Relaxed structures: P63/mmc Mg(10-11) on Pm-3m YAg(110)

5 cells of Mg(10-11) on 5 of YAg(110), with [11-2-3] along [1-11]; the film is strained by +2.4% and −2.9% in the plane and +0.3% along its normal. The learned potential PET-MAD placed the film on the substrate, for up to three pairs of terminations. DFT then relaxed up to 6 Å on each side of the interface, with the rest of the substrate held and the rest of the film rigid, and the same atoms of each slab alone.

The interface (Ag25Mg50Y25), relaxed in r2SCAN+rVV10:
100
Lattice="3.61 5.1053 0 -10.83 10.2106 0 0 0 35.84" pbc="T T F"
Y -3.609 5.102 6.579
Y 0.001 5.102 6.579
Y -7.219 10.208 6.579
Y -3.609 10.208 6.579
Y -7.219 15.313 6.579
Ag -1.806 2.549 6.795
Ag 1.804 2.549 6.795
Ag -5.416 7.654 6.795
Ag -1.806 7.654 6.795
Ag -5.416 12.76 6.795
Ag -1.804 5.102 9.052
Ag 1.806 5.102 9.052
Ag -9.024 10.207 9.052
Ag -5.414 10.207 9.052
Ag -1.804 10.207 9.052
Y -0.001 2.548 9.159
Y -7.221 7.653 9.159
Y -3.611 7.653 9.159
Y -0.001 7.653 9.159
Y -7.221 12.758 9.159
Y 0 0 11.692
Ag -1.805 2.553 11.692
Ag 1.805 2.553 11.692
Y -3.61 5.105 11.692
Y 0 5.105 11.692
Ag -5.415 7.658 11.692
Ag -1.805 7.658 11.692
Y -7.22 10.211 11.692
Y -3.61 10.211 11.692
Ag -5.415 12.763 11.692
Y -0.03 2.544 14.231
Ag -1.782 5.133 14.199
Ag 1.791 5.053 14.181
Y -3.629 7.638 14.227
Y 0.018 7.671 14.245
Ag -8.982 10.189 14.239
Ag -5.421 10.226 14.17
Ag -1.84 10.166 14.213
Y -7.203 12.764 14.203
Y -7.186 7.632 14.325
Y 0.018 0.035 16.702
Ag 1.828 2.592 16.672
Y 0.039 5.138 16.699
Y -3.63 5.178 16.708
Y -3.715 10.024 16.746
Ag -1.724 7.656 16.78
Y -7.193 10.253 16.761
Ag -5.456 12.857 16.786
Ag -1.842 2.624 17
Ag -5.642 7.507 17.21
Mg 0.16 2.674 18.984
Mg -0.097 7.646 19.127
Mg -7.548 12.767 19.084
Mg -4.572 12.001 19.235
Mg -3.176 7.796 19.304
Mg -5.364 5.589 19.402
Mg -1.8 4.963 19.465
Mg 1.967 5.356 19.5
Mg -5.927 9.091 19.545
Mg -9.083 10.003 19.569
Mg -1.803 2.782 21.697
Mg -3.878 10.087 21.685
Mg -6.789 11.167 21.695
Mg 1.147 1.947 21.769
Mg -1 9.065 21.782
Mg 0.413 5.04 22.021
Mg -8.065 8.227 22.048
Mg -7.396 14.331 22.018
Mg -2.351 6.222 22.111
Mg -5.197 7.186 22.055
Mg -0.898 1.212 24.184
Mg -0.176 7.339 24.184
Mg -3.064 8.36 24.184
Mg -5.952 9.381 24.184
Mg -8.84 10.402 24.184
Mg 1.549 3.328 24.56
Mg -1.339 4.349 24.56
Mg -4.228 5.37 24.56
Mg -3.505 11.496 24.56
Mg -6.393 12.517 24.56
Mg 0.794 5.566 26.607
Mg -2.094 6.588 26.607
Mg -4.982 7.609 26.607
Mg -7.87 8.63 26.607
Mg -7.149 14.756 26.607
Mg -0.376 2.585 26.989
Mg -3.264 3.606 26.989
Mg -2.542 9.732 26.989
Mg -5.43 10.754 26.989
Mg -8.318 11.775 26.989
Mg 1.779 3.794 29.07
Mg -1.109 4.815 29.07
Mg -3.997 5.836 29.07
Mg -6.885 6.857 29.07
Mg -6.163 12.984 29.07
Mg 0.553 0.795 29.381
Mg 1.275 6.921 29.381
Mg -1.613 7.942 29.381
Mg -4.501 8.963 29.381
Mg -7.389 9.985 29.381

The strained slab of P63/mmc Mg(10-11) alone (Mg50), relaxed in r2SCAN+rVV10:
50
Lattice="3.61 5.1053 0 -10.83 10.2106 0 0 0 23.04" pbc="T T F"
Mg 0.077 3.748 6.436
Mg -2.811 4.769 6.436
Mg -5.699 5.79 6.436
Mg -4.977 11.916 6.436
Mg -7.865 12.938 6.436
Mg 2.463 5.843 6.737
Mg -0.425 6.864 6.737
Mg -3.313 7.885 6.737
Mg -6.201 8.906 6.737
Mg -9.089 9.927 6.737
Mg 1 1.95 8.853
Mg -1.888 2.971 8.853
Mg -1.166 9.097 8.853
Mg -4.054 10.118 8.853
Mg -6.942 11.139 8.853
Mg 0.558 5.094 9.236
Mg -2.33 6.115 9.236
Mg -5.218 7.136 9.236
Mg -8.106 8.158 9.236
Mg -7.384 14.284 9.236
Mg -0.918 1.204 11.33
Mg -0.196 7.331 11.33
Mg -3.084 8.352 11.33
Mg -5.972 9.373 11.33
Mg -8.86 10.394 11.33
Mg 1.529 3.32 11.707
Mg -1.359 4.341 11.707
Mg -4.247 5.362 11.707
Mg -3.525 11.488 11.707
Mg -6.413 12.509 11.707
Mg 0.774 5.558 13.753
Mg -2.114 6.58 13.753
Mg -5.002 7.601 13.753
Mg -7.89 8.622 13.753
Mg -7.168 14.748 13.753
Mg -0.396 2.577 14.135
Mg -3.284 3.598 14.135
Mg -2.562 9.724 14.135
Mg -5.45 10.745 14.135
Mg -8.338 11.767 14.135
Mg 1.759 3.786 16.216
Mg -1.129 4.807 16.216
Mg -4.017 5.828 16.216
Mg -6.905 6.849 16.216
Mg -6.183 12.976 16.216
Mg 0.534 0.787 16.527
Mg 1.256 6.913 16.527
Mg -1.632 7.934 16.527
Mg -4.52 8.955 16.527
Mg -7.408 9.976 16.527
